Relaxed crystal structures

YGa (I41/amd), relaxed in r2SCAN:
{"group": "I4_1/amd", "origin": 1, "cell": {"a": 4.194, "c": 21.673}, "sites": [["Y", "8e", 0, 0, 0.1951], ["Ga", "8e", 0, 0, 0.3384]]}

YGa (Pnma), relaxed in r2SCAN:
{"group": "Pnma", "cell": {"a": 8.01, "b": 4.082, "c": 5.828}, "sites": [["Y", "4c", 0.1785, 0.25, 0.1224], ["Ga", "4c", 0.0376, 0.25, 0.6261]]}
